Relaxed structures: Pm-3m LaZn(110) on P63/m Nb3Te4(10-10)

2 cells of LaZn(110) on 1 of Nb3Te4(10-10), with [001] along [0001]; the film is strained by +1.7% and −2.4% in the plane and +0.8% along its normal. The learned potential PET-MAD placed the film on the substrate, for up to three pairs of terminations. DFT then relaxed up to 6 Å on each side of the interface, with the rest of the substrate held and the rest of the film rigid, and the same atoms of each slab alone.

The interface (10 La, 12 Nb, 16 Te and 10 Zn atoms), relaxed in r2SCAN+rVV10:
48
Lattice="3.6482 0 0 0 10.7519 0 0 0 43.2" pbc="T T F"
Te 2.739 1.991 6.854
Te 0.913 5.29 7.17
Te 0.913 9.3 7.357
Nb 2.737 7.309 8.089
Nb 0.913 1.357 8.822
Nb 2.736 3.821 8.935
Nb 0.91 8.433 10.05
Te 2.737 10.644 10.49
Te 2.734 6.372 10.648
Te 0.913 3.154 10.936
Nb 0.912 0.667 12.635
Te 0.912 8.653 12.976
Te 2.736 2.099 14.178
Nb 2.736 10.085 14.52
Te 2.736 7.535 16.114
Te 0.912 0 16.681
Te 0.912 4.258 16.715
Nb 2.736 2.205 17.184
Nb 0.912 6.914 18.127
Nb 2.736 9.214 18.339
Nb 0.912 3.167 19.279
Te 2.736 1.133 19.773
Te 2.736 5.372 19.81
Te 0.912 8.623 20.337
Nb 0.913 6.089 21.982
Te 0.913 3.254 22.383
Te 2.737 7.689 23.41
Nb 2.737 4.835 23.748
La 0.914 1.794 25.347
La 0.914 6.844 25.92
Zn 2.736 9.7 25.879
Zn 2.737 4.064 26.253
Zn 2.736 2.11 28.127
La 0.908 10.104 28.394
Zn 2.737 7.481 28.493
La 0.911 4.712 28.691
La 0.914 1.672 31.106
Zn 2.739 4.36 31.106
La 0.914 7.048 31.106
Zn 2.739 9.736 31.106
La 0.917 4.36 33.686
La 0.917 9.736 33.686
Zn 2.743 1.676 33.827
Zn 2.743 7.052 33.827
Zn 2.743 4.344 36.273
Zn 2.743 9.72 36.273
La 0.914 1.658 36.366
La 0.914 7.034 36.366

The strained slab of Pm-3m LaZn(110) alone (10 La and 10 Zn atoms), relaxed in r2SCAN+rVV10:
20
Lattice="3.6482 0 0 0 10.7519 0 0 0 24" pbc="T T F"
La 0.906 1.843 6.769
La 0.906 7.218 6.775
Zn 2.731 4.527 6.854
Zn 2.731 9.905 6.854
Zn 2.731 1.866 9.278
Zn 2.731 7.243 9.285
La 0.904 4.548 9.413
La 0.904 9.925 9.414
La 0.905 1.856 11.999
Zn 2.73 4.544 11.999
La 0.905 7.232 11.999
Zn 2.73 9.92 11.999
La 0.908 4.544 14.579
La 0.908 9.92 14.579
Zn 2.734 1.86 14.72
Zn 2.734 7.236 14.72
Zn 2.734 4.527 17.166
Zn 2.734 9.903 17.166
La 0.905 1.841 17.26
La 0.905 7.217 17.26

The interface (10 La, 12 Nb, 16 Te and 10 Zn atoms), relaxed in r2SCAN+rVV10:
48
Lattice="3.6482 0 0 0 10.7519 0 0 0 43.2" pbc="T T F"
Te 0.914 3.239 6.89
Nb 0.912 5.915 6.886
Te 2.735 7.57 8.152
Nb 2.739 4.706 8.525
Te 2.735 2.136 10.154
Te 0.914 5.372 10.716
Te 0.913 9.61 10.731
Nb 2.735 7.571 11.215
Nb 0.912 1.538 12.162
Nb 2.736 3.838 12.374
Nb 0.912 8.547 13.317
Te 2.736 0 13.82
Te 2.736 6.494 13.785
Te 0.912 3.217 14.387
Nb 0.912 0.667 15.981
Te 0.912 8.653 16.323
Te 2.736 2.099 17.525
Nb 2.736 10.085 17.866
Te 2.732 7.52 19.456
Te 0.909 0.032 20.01
Te 0.908 4.31 20.004
Nb 2.732 2.277 20.515
Nb 0.908 6.946 21.476
Nb 2.732 9.239 21.61
Nb 0.905 3.271 22.565
Te 2.729 1.226 23.098
Te 2.73 5.393 23.171
Te 0.908 8.682 23.669
Zn 2.723 3.373 25.614
La 0.901 0.631 25.701
La 0.902 6.075 25.706
Zn 2.724 8.717 26.128
La 0.895 3.427 28.285
Zn 2.721 0.779 28.408
Zn 2.721 6.136 28.416
La 0.895 8.815 28.604
La 0.896 0.717 31.065
Zn 2.72 3.405 31.065
La 0.896 6.093 31.065
Zn 2.72 8.781 31.065
La 0.899 3.405 33.645
La 0.899 8.781 33.645
Zn 2.725 0.721 33.785
Zn 2.725 6.097 33.785
Zn 2.725 3.389 36.232
Zn 2.725 8.764 36.232
La 0.896 0.702 36.325
La 0.896 6.078 36.325
